Relaxed structures: Zr4Ru

In Zr4Ru, a fraction x of the Zr atoms was replaced by Nb. Every composition used one cell of 5 atoms with 4 of these sites, and the atoms and the lattice relaxed.

Zr3NbRu (R3m), relaxed in PBEsol (VASP):
{"group": "R3m", "cell": {"a": 4.725, "c": 14.619}, "sites": [["Nb", "3a", 0, 0, 0.1866], ["Ru", "3a", 0, 0, 0.0033], ["Zr", "3a", 0, 0, 0.3919], ["Zr", "3a", 0, 0, 0.6031], ["Zr", "3a", 0, 0, 0.8151]]}

Zr2Nb2Ru (R3m), relaxed in PBEsol (VASP):
{"group": "R3m", "cell": {"a": 4.644, "c": 14.332}, "sites": [["Nb", "3a", 0, 0, 0.1947], ["Nb", "3a", 0, 0, 0.391], ["Ru", "3a", 0, 0, 0.0052], ["Zr", "3a", 0, 0, 0.6015], ["Zr", "3a", 0, 0, 0.8077]]}

ZrNb3Ru (R3m), relaxed in PBEsol (VASP):
{"group": "R3m", "cell": {"a": 4.607, "c": 13.945}, "sites": [["Nb", "3a", 0, 0, 0.1992], ["Nb", "3a", 0, 0, 0.3928], ["Nb", "3a", 0, 0, 0.5993], ["Ru", "3a", 0, 0, 0.0029], ["Zr", "3a", 0, 0, 0.8057]]}

Nb4Ru (R-3m), relaxed in PBEsol (VASP):
{"group": "R-3m", "cell": {"a": 4.553, "c": 13.805}, "sites": [["Nb", "6c", 0, 0, 0.1965], ["Nb", "6c", 0, 0, 0.3979], ["Ru", "3a", 0, 0, 0]]}
